Relaxed surfaces of Ru7AlTi6 (R-3)

Miller indices refer to the conventional cell with roughly a = 11.4 Å, c = 5.3 Å. A slab's termination, or an adsorbate's site, needn't be the most stable one. Unless it was free, the lattice is the bulk crystal's, which may come from another functional.

A (14-50) slab (5 Al, 35 Ru and 30 Ti atoms), relaxed in r2SCAN:
70
Lattice="5.2945 0 0 1.7648 17.451 0 0 0 23.4091" pbc="T T F"
Ti 3.474 1.2 7.387
Ti 5.207 3.757 7.449
Ti 3.524 8.747 7.385
Ti 5.32 11.225 7.372
Ti 1.82 13.74 7.415
Al 3.526 16.209 7.373
Ru 0.816 1.274 7.508
Ru 2.637 3.692 7.491
Ti 1.835 6.184 7.463
Ru 4.42 6.276 7.491
Ru 6.173 8.716 7.505
Ru 2.653 11.23 7.518
Ru 4.486 13.692 7.511
Ru 6.176 16.206 7.509
Ti 1.782 2.519 9.526
Ru 0.881 4.984 9.549
Ti 5.272 7.449 9.52
Ru 4.414 9.963 9.534
Ru 6.185 12.473 9.54
Ti 5.255 14.99 9.497
Ti 1.795 17.437 9.491
Ru 2.645 0.009 9.576
Ru 4.397 2.482 9.555
Al 3.531 4.98 9.571
Ru 2.658 7.486 9.555
Ti 1.742 9.979 9.557
Ti 3.565 12.448 9.552
Ru 2.641 14.951 9.581
Ti 3.552 1.227 11.719
Ru 0.881 1.254 11.697
Ru 2.649 3.732 11.712
Ti 5.272 3.759 11.69
Ti 1.799 6.227 11.668
Ru 4.418 6.237 11.709
Ru 0.888 8.712 11.701
Ti 3.57 8.76 11.719
Ru 2.647 11.219 11.705
Al 5.295 11.219 11.705
Ti 1.725 13.677 11.69
Ru 4.407 13.725 11.708
Ti 3.496 16.21 11.741
Ru 6.171 16.2 11.7
Al 5.293 0.006 13.838
Ru 0.885 4.977 13.833
Ru 2.653 7.486 13.828
Ru 2.648 0.002 13.86
Ti 1.748 2.467 13.884
Ru 4.427 2.504 13.855
Ti 3.5 5 13.918
Ti 5.334 7.447 13.912
Ti 1.729 9.989 13.857
Ru 4.404 9.964 13.869
Ti 3.552 12.458 13.852
Ru 6.175 12.474 13.875
Ru 2.637 14.951 13.854
Ti 5.317 14.988 13.889
Ru 0.893 1.294 15.918
Ru 2.714 3.712 15.901
Ru 4.413 6.231 15.9
Ru 6.103 8.745 15.898
Ru 2.642 11.207 15.891
Ru 4.416 13.721 15.904
Ru 6.169 16.161 15.918
Ti 3.46 16.253 15.946
Ti 3.617 1.229 15.96
Ti 5.351 3.786 16.022
Al 1.769 6.228 16.036
Ti 3.474 8.697 15.994
Ti 5.269 11.212 16.037
Ti 1.77 13.69 16.024

A (11-20) slab (4 Al, 28 Ru and 24 Ti atoms), relaxed in r2SCAN:
56
Lattice="5.2945 0 0 -1.7648 13.1917 0 0 0 26.1244" pbc="T T F"
Al 3.51 13.174 7.48
Ru 0.896 13.127 7.567
Ti 1.78 10.891 8.203
Ti -0.054 4.233 8.286
Ru -0.866 10.821 8.325
Ru 2.738 4.196 8.37
Ti 3.507 1.84 8.899
Ti 0.006 8.449 8.946
Ru 0.813 1.917 9
Ru 2.592 8.533 9.094
Ti 3.466 6.168 9.725
Ru 0.815 6.12 9.79
Ti -0.043 12.726 9.78
Ru 2.63 12.711 9.876
Ti 1.837 3.768 10.627
Ru 4.447 3.779 10.614
Ti 3.564 10.335 10.637
Ru 0.885 10.369 10.617
Ti -0.032 1.449 11.446
Ru 2.65 1.417 11.416
Ru -0.861 7.999 11.416
Ti 1.741 8.034 11.436
Ti -0.027 5.627 12.229
Ru 2.655 5.682 12.223
Ti 1.74 12.212 12.262
Ru -0.882 12.26 12.261
Ru 0.885 3.313 13.06
Al 3.529 3.304 13.064
Al 0.001 9.887 13.061
Ru 2.644 9.879 13.065
Ru 4.412 0.932 13.863
Ti 1.789 0.98 13.863
Ru 0.874 7.51 13.902
Ti 3.556 7.565 13.896
Ti 1.788 5.158 14.688
Ru 4.391 5.193 14.709
Ti 3.561 11.742 14.679
Ru 0.88 11.775 14.708
Ru 2.645 2.822 15.508
Ti -0.034 2.856 15.487
Ru -0.918 9.413 15.51
Ti 1.693 9.424 15.497
Ru 0.9 0.481 16.248
Ti 3.573 0.465 16.345
Ru 2.715 7.071 16.335
Ti 0.064 7.024 16.399
Ru 0.937 4.659 17.03
Ru 2.717 11.274 17.124
Ti 3.523 4.743 17.179
Ti 0.023 11.352 17.225
Ru 4.396 2.371 17.799
Ru 0.792 8.995 17.755
Ti 3.584 8.959 17.838
Ti 1.75 2.3 17.921
Al 0.02 0.018 18.645
Ru 2.634 0.065 18.557

A (3-2-12) slab (5 Al, 35 Ru and 30 Ti atoms), relaxed in r2SCAN:
70
Lattice="7.4809 0 0 2.4981 12.3413 0 0 0 23.4344" pbc="T T F"
Ti 2.444 1.756 7.379
Ti 7.486 5.29 7.385
Ti 5.043 8.864 7.423
Al 7.485 10.586 7.378
Ti 9.919 12.297 7.394
Ru 4.93 0.918 7.521
Ru 7.471 2.615 7.515
Ti 4.949 3.571 7.483
Ru 2.465 4.387 7.507
Ru 5.033 6.204 7.509
Ti 2.559 7.002 7.467
Ru 7.559 7.9 7.514
Ru 2.521 9.634 7.516
Ru 4.96 11.524 7.513
Ru 1.242 0.883 9.55
Ti 1.269 3.551 9.54
Ti 6.221 7.031 9.534
Ti 8.708 8.844 9.505
Ti 6.256 12.316 9.502
Ti 6.249 1.74 9.561
Ru 3.736 2.642 9.573
Ru 6.242 4.408 9.56
Al 3.743 5.294 9.588
Ru 8.726 6.169 9.572
Ru 3.759 7.949 9.564
Ru 6.23 9.688 9.58
Ti 3.728 10.594 9.565
Ru 8.734 11.46 9.57
Al 0 0 11.717
Ru 4.972 0.89 11.722
Ti 2.451 1.725 11.695
Ru 7.472 2.659 11.711
Ti 4.956 3.538 11.692
Ru 2.484 4.4 11.724
Ru 4.99 6.171 11.717
Ti 2.508 7.042 11.678
Ru 7.495 7.942 11.711
Ti 5.023 8.803 11.742
Ru 2.507 9.682 11.724
Ti 7.528 10.616 11.74
Ru 5.007 11.452 11.713
Ti 7.471 5.3 11.756
Al 6.236 7.047 13.847
Ti 3.723 0.025 13.933
Ru 1.245 0.881 13.864
Ti 6.251 1.747 13.869
Ru 3.749 2.653 13.854
Ti 1.271 3.497 13.929
Ru 6.22 4.392 13.871
Ti 3.758 5.31 13.901
Ru 1.253 6.173 13.862
Ru 3.737 7.933 13.875
Ti 8.71 8.791 13.894
Ru 6.243 9.699 13.861
Ti 3.73 10.601 13.873
Ru 8.737 11.459 13.885
Ru 5.019 0.817 15.921
Ru 7.458 2.707 15.918
Ru 2.42 4.442 15.92
Ru 4.946 6.137 15.925
Ru 7.514 7.954 15.927
Ru 2.508 9.727 15.919
Ru 5.049 11.423 15.914
Ti 0.06 0.044 16.04
Ti 4.936 3.477 16.011
Ti 7.42 5.339 15.968
Ti 2.493 7.051 16.05
Ti 5.03 8.77 15.952
Al 2.494 1.755 16.056
Ti 7.535 10.586 16.056

A (10-10) slab (4 Al, 28 Ru and 24 Ti atoms), relaxed in r2SCAN:
56
Lattice="5.2945 0 0 0 11.4244 0 0 0 27.4621" pbc="T T F"
Ti 1.752 9.824 7.534
Ru 4.236 9.894 7.571
Ti 3.55 0.847 7.828
Ru 0.886 0.812 7.999
Ru 2.712 3.24 8.436
Ti 0.047 3.289 8.355
Al 1.792 5.735 8.764
Ru 4.456 5.691 8.884
Ti 3.542 8.09 9.175
Ru 0.913 8.18 9.258
Ru 2.614 10.61 9.756
Ti 5.22 10.622 9.769
Ti 1.803 1.614 10.208
Ru 4.414 1.642 10.202
Ti 3.489 4.126 10.624
Ru 0.88 4.066 10.701
Ti 0.032 6.506 11.08
Ru 2.639 6.527 11.166
Ru 4.398 8.948 11.598
Ti 1.79 8.993 11.608
Ru 0.875 11.421 12.097
Al 3.526 11.422 12.113
Ti 5.258 2.422 12.537
Ru 2.646 2.464 12.565
Ru 4.413 4.894 13.01
Ti 1.737 4.902 13.069
Ti 3.564 7.319 13.512
Ru 0.884 7.363 13.486
Ru 2.646 9.774 13.977
Ti 5.26 9.818 13.95
Ti 1.793 0.81 14.393
Ru 4.411 0.818 14.452
Ru 0.884 3.248 14.897
Ti 3.566 3.291 14.925
Al 0.004 5.714 15.349
Ru 2.654 5.715 15.365
Ti 1.74 8.144 15.855
Ru 4.426 8.189 15.864
Ru 0.89 10.61 16.296
Ti 3.498 10.631 16.383
Ti 0.04 1.586 16.838
Ru 2.65 1.646 16.761
Ti 1.726 4.099 17.254
Ru 4.41 4.07 17.26
Ru 0.916 6.527 17.706
Ti 3.604 6.515 17.693
Ru 2.617 8.957 18.204
Ti 5.282 9.046 18.287
Ru 4.368 0.021 18.578
Al 1.738 11.401 18.698
Ru 0.817 2.472 19.026
Ti 3.483 2.423 19.107
Ru 2.644 4.9 19.463
Ti 5.274 4.865 19.634
Ru 4.588 7.243 19.891
Ti 1.778 7.312 19.928

A (02-21) slab (6 Al, 42 Ru and 36 Ti atoms), relaxed in r2SCAN:
84
Lattice="7.4809 0 0 2.4847 14.7541 0 0 0 25.5439" pbc="T T F"
Ru 6.059 1.5 7.581
Ti 6.182 6.41 7.804
Ti 7.592 13.988 7.779
Ti 3.724 1.897 8.116
Ru 4.93 4.223 8.066
Ru 6.074 11.536 8.068
Ti 4.946 9.318 8.176
Ru 3.876 7.016 8.479
Ru 5.141 14.398 8.481
Ti 2.468 4.705 8.64
Ti 3.689 12.08 8.601
Ru 1.324 2.375 8.974
Ru 2.614 9.731 8.973
Al 0.054 0.015 9.139
Al 1.275 7.395 9.143
Ru 7.482 5.09 9.438
Ru 8.714 12.458 9.424
Ti 7.524 10.09 9.547
Ti 6.285 2.717 9.66
Ru 6.249 7.79 9.915
Ru 5.004 0.415 9.983
Ti 6.195 12.807 10.204
Ti 4.947 5.432 10.271
Ru 3.743 3.151 10.466
Ru 4.985 10.509 10.461
Ti 2.466 0.829 10.663
Ti 3.693 8.194 10.688
Ru 3.722 13.255 10.941
Ru 2.475 5.879 10.97
Ti 1.281 3.57 11.241
Ti 2.515 10.951 11.21
Ru 7.479 1.252 11.505
Ru 8.711 8.628 11.478
Ti 7.495 6.337 11.713
Ti 8.728 13.713 11.698
Ru 6.253 3.991 12.015
Ru 7.491 11.348 11.961
Ti 6.217 9.104 12.235
Ti 4.962 1.73 12.272
Ru 5.002 6.756 12.521
Ru 6.237 14.125 12.513
Al 3.739 4.423 12.787
Al 4.985 11.801 12.757
Ru 2.486 2.098 13.031
Ru 3.722 9.467 13.023
Ti 2.507 7.119 13.308
Ti 3.761 14.493 13.272
Ru 2.471 12.232 13.529
Ru 1.232 4.875 13.583
Ti 7.476 2.51 13.846
Ti 8.709 9.886 13.831
Ru 6.24 0.218 14.039
Ru 7.493 7.595 14.066
Ti 6.209 5.273 14.334
Ti 7.442 12.654 14.303
Ru 5.002 2.968 14.603
Ru 6.248 10.345 14.574
Ti 3.773 0.64 14.881
Ti 5.031 8.029 14.856
Ru 3.739 5.714 15.082
Ru 4.981 13.072 15.078
Ti 2.528 3.416 15.34
Ti 3.777 10.792 15.273
Ru 1.234 1.054 15.561
Ru 2.474 8.433 15.629
Ti 2.438 13.506 15.884
Ti 1.199 6.133 15.997
Ru 7.49 3.765 16.12
Ru 8.722 11.133 16.106
Al 6.184 1.454 16.405
Al 7.448 8.828 16.401
Ru 6.109 6.492 16.571
Ru 7.399 13.848 16.57
Ti 5.034 4.143 16.942
Ti 6.255 11.518 16.904
Ru 3.583 1.825 17.063
Ru 4.847 9.207 17.065
Ti 3.777 6.906 17.368
Ti 4.999 14.326 17.428
Ru 2.649 4.688 17.476
Ru 3.793 12 17.478
Ti 2.541 9.814 17.74
Ti 1.131 2.235 17.765
Ru 2.664 14.724 17.963

A (10-11) slab (6 Al, 42 Ru and 36 Ti atoms), relaxed in r2SCAN:
84
Lattice="6.8279 0 0 -1.3685 12.517 0 0 0 28.7044" pbc="T T F"
Al 5.468 12.428 7.532
Ru 3.414 3.641 7.905
Ru -0.709 9.907 7.917
Ti 4.098 1.213 8.075
Ti 0.006 7.493 8.123
Ru 0.663 4.92 8.536
Ru 3.42 11.223 8.48
Ti 4.064 8.626 8.63
Ti 1.376 2.412 8.668
Ru 0.707 12.468 9.016
Ru 4.832 6.219 9.071
Ti 5.459 3.626 9.349
Ti 1.352 9.886 9.359
Ru 6.132 1.117 9.675
Ru 2.019 7.359 9.675
Ti 2.73 4.808 9.965
Ti 5.439 11.021 9.987
Ru 3.401 2.234 10.363
Ru -0.702 8.486 10.373
Ti 0.012 5.985 10.708
Ti 2.758 12.253 10.706
Ru 0.698 3.43 11.03
Ru 3.413 9.686 11.022
Ti 4.054 7.166 11.349
Ti 1.332 0.903 11.357
Ru 4.778 4.627 11.682
Ru 0.683 10.894 11.678
Al 5.458 2.092 12.028
Al 1.358 8.344 12.021
Ru 2.054 5.799 12.367
Ru 4.777 12.062 12.366
Ti 2.764 3.272 12.666
Ti 5.493 9.525 12.672
Ru 3.394 0.743 13.027
Ru -0.705 6.999 13.03
Ti -0.014 4.434 13.333
Ti 2.713 10.691 13.332
Ru 0.693 1.939 13.695
Ru 3.42 8.199 13.692
Ti 4.1 5.656 14.067
Ti 0.002 11.911 14.066
Ru 0.675 9.394 14.35
Ru 4.777 3.134 14.355
Ti 5.45 0.617 14.639
Ti 1.352 6.872 14.638
Ru 2.032 4.33 15.013
Ru 4.759 10.589 15.009
Ti 2.739 1.838 15.372
Ti 5.466 8.094 15.372
Ru 6.157 5.529 15.675
Ru 2.058 11.786 15.677
Ti -0.041 3.004 16.033
Ti 2.688 9.256 16.039
Ru 0.676 0.466 16.338
Ru 3.398 6.729 16.338
Al 4.094 4.184 16.684
Al -0.006 10.437 16.677
Ru 4.769 1.635 17.026
Ru 0.674 7.901 17.022
Ti 4.12 11.625 17.348
Ti 1.398 5.362 17.356
Ru 2.039 2.842 17.683
Ru 4.754 9.098 17.675
Ti 2.694 0.275 17.998
Ti 5.44 6.543 17.997
Ru 6.154 4.042 18.331
Ru 2.052 10.294 18.342
Ti 0.013 1.508 18.718
Ti 2.722 7.72 18.739
Ru 3.433 5.169 19.029
Ru -0.68 11.411 19.03
Ti 4.1 2.642 19.345
Ti -0.007 8.902 19.356
Ru 0.62 6.309 19.633
Ru 4.745 0.06 19.688
Ti 4.076 10.117 20.036
Ti 1.388 3.902 20.074
Ru 2.032 1.305 20.224
Ru 4.789 7.608 20.169
Ti 5.446 5.035 20.582
Ti 1.354 11.315 20.629
Ru 6.162 2.621 20.788
Ru 2.038 8.887 20.799
Al 6.812 0.1 21.172

A (21-30) slab (9 Al, 63 Ru and 54 Ti atoms), relaxed in r2SCAN:
126
Lattice="5.2945 0 0 0 30.226 0 0 0 24.7446" pbc="T T F"
Ru 0.738 2.172 7.522
Ti 3.559 2.16 7.516
Ti 3.634 6.5 7.514
Ti 3.637 10.74 7.511
Al 3.587 15.106 7.487
Ti 3.587 19.444 7.513
Ti 3.599 23.76 7.488
Ti 3.61 28.075 7.47
Ru 0.887 6.434 7.598
Ru 0.847 10.829 7.586
Ru 0.928 15.097 7.581
Ru 0.805 19.424 7.602
Ru 0.841 23.783 7.606
Ru 0.84 28.051 7.608
Ti 0.021 17.209 8.545
Ti 0.089 0.035 8.589
Ru 2.735 0.003 8.605
Ti 0.078 4.285 8.58
Ru 2.733 4.325 8.605
Al 0.001 8.63 8.619
Ru 2.662 8.629 8.634
Ru 2.725 12.895 8.63
Ti 0.013 12.993 8.551
Ti 0.069 21.608 8.576
Ru 2.731 21.597 8.632
Ti 0.02 25.911 8.633
Ru 2.737 25.917 8.6
Ru 2.726 17.307 8.652
Ti 1.704 10.769 9.838
Ti 1.798 15.11 9.819
Al 1.751 2.164 9.893
Ru 4.398 2.163 9.892
Ti 1.703 6.506 9.863
Ru 4.382 6.477 9.898
Ru 4.394 10.778 9.9
Ru 4.422 15.103 9.931
Ti 1.695 19.415 9.901
Ru 4.379 19.434 9.883
Ru 4.387 23.744 9.89
Ti 1.773 23.788 9.898
Ti 1.767 28.037 9.876
Ru 4.382 28.088 9.884
Ti 3.491 0.03 11.09
Ru 0.867 4.338 11.129
Ti 3.487 4.301 11.084
Ti 3.541 8.643 11.094
Ru 0.877 12.94 11.1
Ti 3.498 12.939 11.128
Ru 0.879 17.255 11.114
Ti 3.56 17.293 11.125
Ru 0.871 21.611 11.112
Ti 3.547 21.562 11.127
Ru 0.864 25.917 11.129
Al 3.515 25.913 11.131
Ru 0.872 30.213 11.115
Ru 0.862 8.625 11.16
Ti 0.03 2.169 12.326
Ti 5.253 28.046 12.342
Ru 2.646 2.164 12.373
Ru 2.649 6.472 12.371
Ti 5.265 6.467 12.418
Ti 0.041 10.817 12.402
Ru 2.657 10.779 12.368
Ti 0.04 15.074 12.36
Ru 2.657 15.117 12.368
Al 0 19.431 12.372
Ru 2.647 19.431 12.372
Ru 2.637 23.745 12.377
Ti 5.255 23.788 12.385
Ru 2.638 28.083 12.377
Ru 4.432 0.011 13.584
Ru 4.427 4.298 13.616
Ru 4.423 8.649 13.63
Al 1.78 12.949 13.614
Ru 4.431 12.945 13.616
Ti 1.748 17.3 13.618
Ru 4.423 17.251 13.633
Ti 1.735 21.569 13.62
Ru 4.415 21.607 13.631
Ti 1.796 25.924 13.616
Ru 4.417 25.922 13.645
Ti 1.807 4.335 13.661
Ti 1.803 8.606 13.654
Ti 1.754 30.219 13.65
Ru 0.912 2.159 14.846
Ti 3.522 15.074 14.846
Ti 3.6 19.447 14.843
Ru 0.873 23.759 14.813
Ru 0.901 28.084 14.845
Ti 3.592 2.13 14.882
Ru 0.897 6.473 14.853
Al 3.543 6.472 14.851
Ru 0.912 10.774 14.86
Ti 3.527 10.825 14.869
Ru 0.908 15.118 14.855
Ru 0.916 19.428 14.862
Ti 3.497 23.752 14.925
Ti 3.59 28.093 14.907
Ru 2.632 0.007 16.11
Al 5.294 0.006 16.126
Ru 2.562 4.311 16.14
Ru 2.56 8.633 16.14
Ru 2.558 12.945 16.144
Ti 5.275 12.951 16.111
Ru 2.563 17.265 16.112
Ru 2.568 21.555 16.093
Ru 2.569 25.967 16.114
Ti 5.216 4.351 16.165
Ti 5.205 8.601 16.156
Ti 5.225 17.254 16.168
Ti 5.274 21.653 16.199
Ti 5.281 25.869 16.193
Ru 4.407 2.202 17.146
Ru 4.455 10.811 17.137
Ru 4.454 15.079 17.139
Ru 4.49 19.438 17.142
Ti 1.661 2.136 17.23
Ti 1.736 6.476 17.229
Ru 4.557 6.464 17.222
Ti 1.708 19.418 17.232
Ru 4.367 23.765 17.163
Ru 4.448 28.033 17.158
Ti 1.658 28.122 17.233
Ti 1.685 10.787 17.275
Ti 1.696 15.102 17.257
Al 1.707 23.756 17.258

A (07-72) slab (9 Al, 63 Ru and 54 Ti atoms), relaxed in r2SCAN:
126
Lattice="11.4244 0 0 0 14.0045 0 0 0 24.7462" pbc="T T F"
Ti 3.202 5.966 7.443
Al 11.392 -0.001 7.49
Ti 4.851 1.985 7.49
Ru 0.956 5.073 7.524
Ti 8.025 8.044 7.529
Ti 1.577 9.947 7.491
Ti 6.414 11.914 7.507
Ru 2.478 0.991 7.587
Ru 7.426 3.013 7.6
Ti 9.788 4.028 7.568
Ru 5.702 6.975 7.6
Ru 10.661 9.022 7.611
Ru 4.071 11.057 7.584
Ru 8.943 13.017 7.611
Ti 10.584 11.396 8.545
Ru 6.449 0.301 8.603
Ti 8.989 1.293 8.55
Ru 11.356 2.354 8.641
Ti 2.372 3.328 8.597
Ru 4.827 4.287 8.608
Ti 7.283 5.317 8.56
Ru 9.695 6.325 8.614
Ti 0.761 7.263 8.599
Ru 3.2 8.315 8.616
Al 5.674 9.335 8.619
Ru 1.582 12.282 8.637
Ti 4.041 13.336 8.62
Ru 8.117 10.328 8.652
Ti 1.616 0.656 9.83
Ru 4.097 1.685 9.879
Ti 6.562 2.63 9.874
Ru 8.987 3.688 9.906
Al 0.02 4.684 9.911
Ru 2.476 5.675 9.887
Ti 4.907 6.71 9.853
Ru 7.355 7.695 9.895
Ti 9.851 8.717 9.89
Ru 0.848 9.683 9.883
Ti 3.312 10.663 9.854
Ru 5.726 11.666 9.898
Ti 8.145 12.708 9.886
Ru 10.611 13.676 9.936
Al 5.718 0.009 11.126
Ru 8.184 1.02 11.122
Ti 10.619 2.053 11.098
Ru 1.655 2.998 11.13
Ti 4.116 4.016 11.128
Ru 6.542 5.016 11.1
Ti 9.015 5.998 11.087
Ru 0.011 7.013 11.122
Ti 2.421 8.028 11.132
Ru 4.904 9.004 11.147
Ti 7.331 9.999 11.104
Ru 9.793 11.022 11.108
Ti 0.816 11.964 11.118
Ru 3.257 13.005 11.13
Ti 3.296 1.314 12.332
Ti 1.607 5.316 12.349
Ru 0.822 0.341 12.369
Ru 5.712 2.339 12.373
Ti 8.128 3.363 12.414
Ru 10.602 4.336 12.378
Ru 4.072 6.338 12.368
Ti 6.522 7.288 12.385
Ru 8.961 8.338 12.368
Al 0 9.341 12.373
Ru 2.463 10.344 12.378
Ti 4.902 11.394 12.362
Ru 7.353 12.344 12.379
Ti 9.817 13.366 12.397
Ti 7.308 0.662 13.618
Ru 9.769 1.68 13.616
Ti 0.805 2.625 13.648
Ru 3.24 3.657 13.625
Al 5.706 4.668 13.62
Ru 8.168 5.677 13.616
Ti 10.608 6.718 13.628
Ru 1.631 7.66 13.638
Ti 4.093 8.683 13.642
Ru 6.52 9.678 13.599
Ti 9.003 10.654 13.614
Ru 11.413 11.669 13.624
Ru 4.882 13.666 13.647
Ti 2.41 12.684 13.659
Ru 2.437 0.99 14.841
Ru 0.813 5.007 14.81
Ru 5.698 7.016 14.849
Al 11.405 13.998 14.836
Ti 4.862 2.047 14.873
Ru 7.327 2.992 14.868
Ti 9.809 4.022 14.916
Ti 3.28 5.974 14.86
Ti 8.112 8.019 14.892
Ru 10.576 8.999 14.863
Ti 1.574 9.965 14.856
Ru 4.069 10.987 14.852
Ti 6.517 11.972 14.893
Ru 8.948 13.007 14.86
Ru 6.597 0.39 16.138
Ti 9.052 1.35 16.149
Ru 0.068 2.324 16.106
Ru 4.975 4.377 16.143
Ti 7.383 5.346 16.126
Ru 9.843 6.4 16.109
Ru 3.308 8.355 16.095
Al 5.751 9.347 16.128
Ru 8.224 10.367 16.13
Ti 10.663 11.419 16.147
Ru 1.729 12.357 16.132
Ti 2.435 3.385 16.196
Ti 0.841 7.286 16.201
Ti 4.141 13.365 16.187
Ru 3.998 1.665 17.146
Ru 2.482 5.666 17.135
Ru 0.764 9.661 17.135
Ru 5.722 11.707 17.146
Ti 1.637 0.649 17.178
Ru 8.946 3.687 17.159
Ti 5.011 6.769 17.239
Ru 7.354 7.625 17.162
Ti 3.4 10.638 17.217
Ru 10.468 13.609 17.222
Ti 6.574 2.693 17.256
Al 0.032 4.679 17.257
Ti 9.847 8.736 17.256
Ti 8.222 12.716 17.303

A (3-1-21) slab (4 Al, 28 Ru and 24 Ti atoms), relaxed in r2SCAN with the first 20 atoms held:
56
Lattice="6.8279 0 0 -1.3612 9.5649 0 0 0 26.686" pbc="T T F"
Ru 2.062 1.274 11.256
Ti 0.008 2.875 11.488
Ru 4.786 4.577 11.717
Ti 2.744 6.232 11.871
Ru 0.702 7.897 12.139
Al 0 0 12.357
Ru 4.764 1.668 12.575
Ti 2.722 3.333 12.844
Ru 0.681 4.988 12.998
Ti 5.459 6.69 13.227
Ru 3.405 8.291 13.459
Ti 2.686 0.372 13.649
Ru 0.684 2.051 13.885
Ti 5.511 3.73 14.12
Ru 3.43 5.376 14.31
Ti 1.376 6.977 14.542
Ru -0.673 8.679 14.772
Ti 5.474 0.769 14.926
Ru 3.432 2.435 15.194
Al 1.369 4.102 15.412
Ru 0.57 0.093 7.572
Ti 5.529 1.667 7.675
Ru 3.37 3.389 7.978
Ti 1.449 5.053 8.106
Ru -0.576 6.691 8.385
Ti 4.077 8.321 8.429
Ru 3.543 0.45 8.689
Ti 1.428 2.117 8.798
Ru 6.213 3.765 9.069
Al 4.142 5.46 9.284
Ru 2.079 7.097 9.534
Ti 0.008 8.769 9.739
Ru 6.139 0.878 9.972
Ti 4.079 2.578 10.153
Ru 2.041 4.21 10.413
Ti -0.047 5.851 10.582
Ru 4.772 7.517 10.833
Ti 2.772 9.196 11.046
Ru -0.688 5.766 15.634
Ti 4.098 7.437 15.902
Ru 2.047 9.068 16.028
Ti 1.384 1.206 16.292
Ru 6.15 2.834 16.492
Ti 4.057 4.478 16.671
Ru 2.011 6.154 16.955
Ti 0.035 7.856 17.26
Ru 4.771 9.528 17.361
Ti 4.066 1.541 17.651
Ru 1.987 3.308 17.847
Ti -0.09 4.881 17.976
Ru 4.688 6.575 18.141
Al 2.747 8.273 18.416
Ru 2.043 0.35 18.472
Ti -0.055 2.03 18.817
Ru 4.817 3.602 18.88
Ti 2.742 5.327 19.124

A (13-41) slab (5 Al, 35 Ru and 30 Ti atoms), relaxed in r2SCAN with the first 26 atoms held:
70
Lattice="7.4809 0 0 1.2557 10.9451 0 0 0 26.6925" pbc="T T F"
Ru 6.252 7.393 11.164
Ti 2.471 10.802 11.311
Ru 5.007 3.264 11.528
Ti 1.269 6.639 11.676
Ru 4.994 10.107 11.862
Ti 7.521 2.597 12.034
Ru 3.747 5.973 12.223
Ti 7.455 9.349 12.411
Ru 2.5 1.839 12.583
Ti 6.225 5.307 12.769
Ru 2.487 8.682 12.918
Ti 5.023 1.144 13.134
Ru 1.243 4.553 13.281
Al 4.996 7.964 13.441
Ru 7.494 0.43 13.6
Ti 3.714 3.839 13.747
Ru 7.506 7.246 13.964
Ti 3.768 10.621 14.112
Ru 6.237 3.144 14.298
Ti 2.538 6.579 14.47
Ru 6.245 9.955 14.659
Ti 1.216 2.385 14.848
Ru 4.998 5.821 15.02
Ti 1.242 9.289 15.205
Ru 3.729 1.719 15.354
Ti 7.521 5.126 15.571
Ru 7.477 8.936 7.606
Ti 2.55 1.418 7.695
Ru 6.246 4.829 7.914
Ti 2.397 8.352 7.989
Ru 4.937 0.667 8.213
Ti 1.272 4.197 8.342
Ru 4.919 7.553 8.533
Al 0.004 0.023 8.593
Ru 3.63 3.325 8.732
Ti 7.425 6.838 8.878
Ru 3.702 10.252 9.095
Ti 6.227 2.669 9.155
Ru 2.417 6.15 9.404
Ti 6.232 9.546 9.58
Ru 1.24 2.003 9.748
Ti 4.933 5.364 9.897
Ru 1.268 8.82 10.166
Ti 3.766 1.327 10.348
Ru 7.475 4.688 10.502
Ti 3.795 8.09 10.676
Ru 6.246 0.58 10.861
Al 2.503 3.987 11.018
Ru 3.724 8.54 15.711
Al 6.245 1.004 15.857
Ru 2.491 4.419 16.027
Ti 6.183 7.83 16.168
Ru 1.276 0.287 16.381
Ti 4.969 3.653 16.538
Ru 1.243 7.128 16.773
Ti 5.094 10.585 16.957
Ru 7.509 2.976 17.113
Ti 3.742 6.362 17.391
Ru 7.606 9.787 17.49
Ti 2.513 2.321 17.725
Ru 6.305 5.666 17.794
Ti 2.61 9.132 17.944
Ru 5.157 1.64 18.158
Al 1.296 4.963 18.291
Ru 5.113 8.383 18.293
Ti 7.478 0.771 18.56
Ru 3.796 4.237 18.638
Ti 7.463 7.617 18.846
Ru 2.519 0.115 18.951
Ti 6.298 3.553 19.173

A (12-32) slab (5 Al, 35 Ru and 30 Ti atoms), relaxed in r2SCAN with the first 26 atoms held:
70
Lattice="7.4809 0 0 -2.4981 12.3413 0 0 0 25.2321" pbc="T T F"
Ru 4.996 7.444 10.738
Ti 2.458 1.238 10.768
Ti 1.282 4.05 11.011
Ru 3.727 10.186 11.041
Ru 4.972 0.632 11.345
Ti 0.014 6.817 11.4
Ru 3.742 3.385 11.671
Ti -1.282 9.611 11.671
Al 0 0 11.97
Ru 2.491 6.171 11.97
Ti 6.265 2.73 12.268
Ru 1.241 8.956 12.268
Ti 4.969 5.524 12.54
Ru 0.011 11.71 12.595
Ru 1.256 2.156 12.899
Ti 3.701 8.292 12.929
Ru -0.013 4.898 13.202
Ti 2.524 11.103 13.171
Ru -1.267 7.685 13.506
Ti 3.754 1.529 13.561
Ti 2.458 4.323 13.832
Ru 4.985 10.439 13.832
Ru 6.232 0.883 14.131
Al 1.242 7.054 14.131
Ru 4.981 3.668 14.429
Ti 0.027 9.784 14.429
Ti 1.285 7.825 7.533
Ru 6.351 1.651 7.58
Ru 5.067 4.49 7.847
Al 0.077 10.632 7.776
Ti 1.241 1.017 8.019
Ru 3.663 7.168 8.124
Ti -0.036 3.793 8.232
Ru 2.444 9.923 8.377
Ti 6.123 6.466 8.629
Ru 3.705 0.352 8.665
Ti 4.935 9.292 8.818
Ru 2.365 3.105 8.936
Ru 1.177 5.966 9.165
Ti 3.724 12.118 9.171
Ti 4.927 2.561 9.452
Ru -0.055 8.669 9.469
Al 3.682 5.267 9.838
Ru -1.307 11.449 9.79
Ru -0.016 1.908 10.147
Ti 2.517 8.03 10.139
Ti 1.232 10.83 10.38
Ru 6.24 4.661 10.454
Ti 1.208 0.225 14.698
Ru 3.759 6.418 14.736
Ti -0.037 3.006 15.039
Ru 2.51 9.205 15.028
Ti -1.164 5.832 15.374
Ru 1.263 11.962 15.39
Ru 2.516 2.402 15.709
Ti 5.022 8.577 15.748
Ru 1.338 5.157 15.989
Ti 3.723 11.357 16.084
Al 5.018 1.763 16.289
Ru 0.104 8 16.26
Ti 3.84 4.519 16.565
Ru -1.147 10.793 16.577
Ru 0.134 1.231 16.847
Ti 2.537 7.26 16.859
Ru 6.392 3.891 17.077
Ti 1.232 9.992 17.16
Ru 4.976 6.551 17.306
Ti 2.396 0.469 17.394
Ru 3.661 9.431 17.591
Ti 1.111 3.403 17.712
